Relaxed crystal structures

La2PNSe4 (Cmme), relaxed in r2SCAN+rVV10:
{"group": "Cmme", "cell": {"a": 5.598, "b": 15.56, "c": 8.6}, "sites": [["La", "8m", 0, 0.1119, 0.2482], ["P", "4g", 0, 0.25, 0.5734], ["N", "4g", 0, 0.25, 0.3903], ["Se", "4a", 0.25, 0, 0], ["Se", "4g", 0, 0.25, 0.9826], ["Se", "8m", 0, 0.0859, 0.6175]]}

La2PNSe4 (P21), relaxed in r2SCAN+rVV10:
{"group": "P2_1", "cell": {"a": 8.245, "b": 4.332, "c": 11.241, "beta": 100.21}, "sites": [["La", "2a", 0.0732, 0.8128, 0.313], ["La", "2a", 0.5892, 0.81, 0.3374], ["P", "2a", 0.1102, -0.0483, -0.001], ["N", "2a", 0.0135, 0.1922, 0.0741], ["Se", "2a", 0.2964, 0.7165, 0.1336], ["Se", "2a", 0.7514, 0.6846, 0.1267], ["Se", "2a", 0.3487, 0.307, 0.3896], ["Se", "2a", 0.8526, 0.2983, 0.4044]]}

La2PNSe4 (P21/c), relaxed in r2SCAN+rVV10:
{"group": "P2_1/c", "cell": {"a": 11.573, "b": 8.9, "c": 8.317, "beta": 106.2}, "sites": [["La", "4e", 0.1155, 0.0848, 0.343], ["La", "4e", 0.5522, 0.5858, 0.2538], ["P", "4e", 0.2105, 0.568, 0.498], ["N", "4e", 0.2335, 0.4745, 0.6647], ["Se", "4e", 0.1355, 0.4257, 0.269], ["Se", "4e", 0.3827, 0.6779, 0.4817], ["Se", "4e", 0.0695, 0.7476, 0.4553], ["Se", "4e", 0.3714, 0.3693, 0.0554]]}

La2PNSe4 (P21), relaxed in r2SCAN+rVV10:
{"group": "P2_1", "cell": {"a": 8.668, "b": 4.377, "c": 49.498, "beta": 92.8}, "sites": [["P", "2a", 0.2133, 0.2597, 0.0166], ["P", "2a", 0.7958, 0.2598, 0.0166], ["P", "2a", 0.3492, 0.7797, 0.0442], ["P", "2a", 0.6753, 0.78, 0.0442], ["P", "2a", 0.0093, 0.1158, 0.0336], ["N", "2a", 0.2616, 0.6218, 0.0147], ["N", "2a", 0.7465, 0.6219, 0.0147], ["N", "2a", 0.3382, 0.132, 0.0381], ["N", "2a", 0.6828, 0.1322, 0.0381], ["N", "2a", 0.5144, 0.6514, 0.0516], ["Se", "2a", 0.2083, 0.6714, 0.079], ["Se", "2a", 0.8356, 0.6736, 0.079], ["La", "2a", 0.2845, 0.1653, 0.1197], ["La", "2a", 0.7822, 0.1701, 0.1197], ["Se", "2a", 0.0377, 0.666, 0.1356], ["Se", "2a", 0.5367, 0.6647, 0.1323], ["Se", "2a", 0.3021, 0.1551, 0.1809], ["Se", "2a", 0.7993, 0.177, 0.181], ["La", "2a", 0.0502, 0.7057, 0.1963], ["La", "2a", 0.5502, 0.6334, 0.1949], ["Se", "2a", 0.0763, 0.2465, 0.2428], ["Se", "2a", 0.3051, 0.5841, 0.2438], ["Se", "2a", 0.5746, 0.0834, 0.2425], ["Se", "2a", 0.8022, 0.7452, 0.2438], ["La", "2a", 0.3294, 0.1258, 0.2908], ["La", "2a", 0.8291, 0.2037, 0.2907], ["Se", "2a", 0.0776, 0.6792, 0.3055], ["Se", "2a", 0.5778, 0.6507, 0.3056], ["Se", "2a", 0.3416, 0.1507, 0.3521], ["Se", "2a", 0.8416, 0.1791, 0.352], ["La", "2a", 0.09, 0.7041, 0.3668], ["La", "2a", 0.5901, 0.6257, 0.3669], ["Se", "2a", 0.1158, 0.2463, 0.4138], ["Se", "2a", 0.3438, 0.5838, 0.415], ["Se", "2a", 0.6158, 0.0838, 0.4138], ["Se", "2a", 0.8439, 0.7463, 0.415], ["La", "2a", 0.3696, 0.1259, 0.4619], ["La", "2a", 0.8696, 0.2043, 0.4619], ["Se", "2a", 0.118, 0.6793, 0.4767], ["Se", "2a", 0.6181, 0.6509, 0.4767]]}

La2PNSe4 (P21), relaxed in r2SCAN+rVV10:
{"group": "P2_1", "cell": {"a": 8.471, "b": 4.352, "c": 51.209, "beta": 92.92}, "sites": [["P", "2a", 0.0979, 0.7546, 0.0078], ["P", "2a", 0.1399, 0.26, 0.0408], ["P", "2a", 0.0257, 0.7779, 0.0678], ["P", "2a", 0.38, 0.2171, 0.0448], ["P", "2a", 0.4131, 0.4638, 0.0076], ["N", "2a", 0.0594, 0.1223, 0.0108], ["N", "2a", 0.059, 0.6146, 0.0378], ["N", "2a", 0.032, 0.1369, 0.0635], ["N", "2a", 0.2502, 0.636, -0.0028], ["N", "2a", 0.5515, 0.7076, 0.0138], ["Se", "2a", 0.252, 0.6782, 0.0918], ["Se", "2a", 0.7889, 0.6793, 0.0825], ["La", "2a", 0.2613, 0.1772, 0.1317], ["La", "2a", 0.7733, 0.1785, 0.1274], ["Se", "2a", 0.0134, 0.6793, 0.1452], ["Se", "2a", 0.5273, 0.6752, 0.1401], ["Se", "2a", 0.2883, 0.1685, 0.1898], ["Se", "2a", 0.7821, 0.1842, 0.1879], ["La", "2a", 0.0345, 0.7105, 0.2042], ["La", "2a", 0.5391, 0.6517, 0.2028], ["Se", "2a", 0.0628, 0.2515, 0.2493], ["Se", "2a", 0.2947, 0.6013, 0.2501], ["Se", "2a", 0.5616, 0.1011, 0.2489], ["Se", "2a", 0.7916, 0.7501, 0.25], ["La", "2a", 0.319, 0.1457, 0.2961], ["La", "2a", 0.8187, 0.2054, 0.2961], ["Se", "2a", 0.0696, 0.6853, 0.3105], ["Se", "2a", 0.57, 0.6666, 0.3105], ["Se", "2a", 0.3339, 0.1664, 0.3556], ["Se", "2a", 0.8338, 0.1854, 0.3556], ["La", "2a", 0.0848, 0.7068, 0.3704], ["La", "2a", 0.5848, 0.645, 0.3704], ["Se", "2a", 0.1105, 0.2507, 0.4161], ["Se", "2a", 0.3413, 0.6006, 0.417], ["Se", "2a", 0.6105, 0.1011, 0.4161], ["Se", "2a", 0.8414, 0.7513, 0.417], ["La", "2a", 0.367, 0.1452, 0.4628], ["La", "2a", 0.867, 0.2067, 0.4628], ["Se", "2a", 0.118, 0.6854, 0.4774], ["Se", "2a", 0.618, 0.6665, 0.4774]]}

La2PNSe4 (P21), relaxed in r2SCAN+rVV10:
{"group": "P2_1", "cell": {"a": 8.578, "b": 4.412, "c": 49.637, "beta": 92.79}, "sites": [["P", "2a", 0.9589, 0.7402, 0.0167], ["P", "2a", 0.5508, 0.7391, 0.0167], ["P", "2a", 0.096, 0.26, 0.0447], ["P", "2a", 0.4291, 0.2587, 0.0447], ["P", "2a", 0.7608, 0.6473, 0.0378], ["N", "2a", 0.0242, 0.0973, 0.0148], ["N", "2a", 0.484, 0.096, 0.0148], ["N", "2a", 0.0939, 0.6023, 0.0358], ["N", "2a", 0.4269, 0.601, 0.0359], ["N", "2a", 0.2656, 0.1578, 0.056], ["Se", "2a", 0.9802, 0.0783, 0.0797], ["Se", "2a", 0.5644, 0.0761, 0.0797], ["La", "2a", 0.2814, 0.1716, 0.1134], ["La", "2a", 0.7843, 0.2556, 0.1248], ["Se", "2a", 0.0403, 0.708, 0.135], ["Se", "2a", 0.53, 0.7012, 0.1349], ["Se", "2a", 0.2975, 0.1932, 0.1794], ["Se", "2a", 0.799, 0.2165, 0.1837], ["La", "2a", 0.0529, 0.7399, 0.1965], ["La", "2a", 0.5421, 0.6666, 0.1964], ["Se", "2a", 0.0746, 0.2805, 0.2432], ["Se", "2a", 0.3028, 0.621, 0.2444], ["Se", "2a", 0.572, 0.1197, 0.2434], ["Se", "2a", 0.8006, 0.7797, 0.2445], ["La", "2a", 0.3278, 0.1632, 0.2914], ["La", "2a", 0.8275, 0.2387, 0.2912], ["Se", "2a", 0.0766, 0.714, 0.306], ["Se", "2a", 0.576, 0.6866, 0.3061], ["Se", "2a", 0.3403, 0.1867, 0.3525], ["Se", "2a", 0.8404, 0.214, 0.3524], ["La", "2a", 0.0889, 0.7382, 0.3672], ["La", "2a", 0.589, 0.6622, 0.3673], ["Se", "2a", 0.1149, 0.2805, 0.4141], ["Se", "2a", 0.3432, 0.6205, 0.4152], ["Se", "2a", 0.6151, 0.1205, 0.4141], ["Se", "2a", 0.8434, 0.7805, 0.4152], ["La", "2a", 0.3694, 0.1624, 0.462], ["La", "2a", 0.8694, 0.2385, 0.462], ["Se", "2a", 0.118, 0.7141, 0.4768], ["Se", "2a", 0.618, 0.6868, 0.4768]]}

La2PNSe4 (P21), relaxed in r2SCAN+rVV10:
{"group": "P2_1", "cell": {"a": 8.557, "b": 4.381, "c": 50.327, "beta": 92.68}, "sites": [["P", "2a", 0.9322, 0.7219, 0.0133], ["P", "2a", 0.5752, 0.7207, 0.0133], ["P", "2a", 0.0529, 0.2413, 0.045], ["P", "2a", 0.4717, 0.24, 0.045], ["P", "2a", 0.2668, 0.0733, 0.0616], ["N", "2a", -0.0135, 0.085, 0.0146], ["N", "2a", 0.5212, 0.0836, 0.0146], ["N", "2a", 0.0245, 0.5882, 0.0383], ["N", "2a", 0.497, 0.5867, 0.0384], ["N", "2a", 0.7526, 0.6839, 0.009], ["Se", "2a", 0.9664, 0.0506, 0.0826], ["Se", "2a", 0.5787, 0.0481, 0.0826], ["La", "2a", 0.2818, 0.1816, 0.1187], ["La", "2a", 0.7843, 0.2455, 0.128], ["Se", "2a", 0.0418, 0.7053, 0.1385], ["Se", "2a", 0.5304, 0.7007, 0.1384], ["Se", "2a", 0.2983, 0.1928, 0.1835], ["Se", "2a", 0.7994, 0.2136, 0.1866], ["La", "2a", 0.0533, 0.7355, 0.1997], ["La", "2a", 0.5439, 0.6682, 0.1996], ["Se", "2a", 0.0742, 0.2783, 0.246], ["Se", "2a", 0.3037, 0.6227, 0.2471], ["Se", "2a", 0.5724, 0.121, 0.2462], ["Se", "2a", 0.8022, 0.7771, 0.2471], ["La", "2a", 0.3278, 0.1653, 0.2935], ["La", "2a", 0.8277, 0.2351, 0.2934], ["Se", "2a", 0.0773, 0.7119, 0.3081], ["Se", "2a", 0.5769, 0.6878, 0.3082], ["Se", "2a", 0.3403, 0.1879, 0.354], ["Se", "2a", 0.8404, 0.2118, 0.3539], ["La", "2a", 0.0896, 0.735, 0.3687], ["La", "2a", 0.5897, 0.6645, 0.3687], ["Se", "2a", 0.1145, 0.2781, 0.415], ["Se", "2a", 0.3441, 0.6217, 0.416], ["Se", "2a", 0.6146, 0.1218, 0.415], ["Se", "2a", 0.8442, 0.7781, 0.416], ["La", "2a", 0.369, 0.1647, 0.4624], ["La", "2a", 0.8691, 0.2352, 0.4624], ["Se", "2a", 0.1184, 0.7119, 0.4771], ["Se", "2a", 0.6184, 0.6879, 0.4771]]}

La2PNSe4 (P21/c), relaxed in r2SCAN:
{"group": "P2_1/c", "cell": {"a": 11.586, "b": 8.958, "c": 8.442, "beta": 106.57}, "sites": [["La", "4e", 0.1155, 0.0848, 0.3396], ["La", "4e", 0.5521, 0.5878, 0.253], ["P", "4e", 0.2102, 0.5672, 0.4997], ["N", "4e", 0.2332, 0.475, 0.6647], ["Se", "4e", 0.1351, 0.4261, 0.2729], ["Se", "4e", 0.3838, 0.6735, 0.4854], ["Se", "4e", 0.0702, 0.7478, 0.4556], ["Se", "4e", 0.3721, 0.3699, 0.0536]]}

La2PNSe4 (P21), relaxed in r2SCAN+rVV10:
{"group": "P2_1", "cell": {"a": 7.823, "b": 4.487, "c": 11.01, "beta": 92.5}, "sites": [["La", "2a", 0.1991, 0, 0.1936], ["La", "2a", 0.2519, 0.4374, 0.5811], ["P", "2a", 0.414, 0.727, 0.9413], ["N", "2a", 0.4367, 0.974, 0.0488], ["Se", "2a", 0.0078, 0.4627, 0.3335], ["Se", "2a", 0.1598, 0.5325, 0.9771], ["Se", "2a", 0.358, 0.9311, 0.4336], ["Se", "2a", 0.4573, 0.9113, 0.7607]]}

La2SiOSe4 (P21), no spin, relaxed in r2SCAN+rVV10:
{"group": "P2_1", "cell": {"a": 7.87, "b": 4.444, "c": 11.067, "beta": 93.34}, "sites": [["La", "2a", 0.1949, 0, 0.1934], ["La", "2a", 0.2553, 0.4477, 0.5826], ["Si", "2a", 0.4045, 0.7317, 0.9341], ["O", "2a", 0.4394, 0.9791, 0.0456], ["Se", "2a", 0.0058, 0.4681, 0.3313], ["Se", "2a", 0.1586, 0.5196, 0.9759], ["Se", "2a", 0.3547, 0.9433, 0.433], ["Se", "2a", 0.463, 0.9329, 0.759]]}

La2SiOSe4 (P21), no spin, relaxed in r2SCAN+rVV10:
{"group": "P2_1", "cell": {"a": 8.219, "b": 4.431, "c": 11.479, "beta": 100.3}, "sites": [["La", "2a", 0.0816, 0.81, 0.3289], ["La", "2a", 0.5847, 0.8128, 0.3361], ["Si", "2a", 0.1203, 0.0592, 0.0001], ["O", "2a", 0.0157, 0.3091, 0.0635], ["Se", "2a", 0.2966, 0.8101, 0.1378], ["Se", "2a", 0.7718, 0.8073, 0.1377], ["Se", "2a", 0.3488, 0.3179, 0.3945], ["Se", "2a", 0.8497, 0.3047, 0.3978]]}
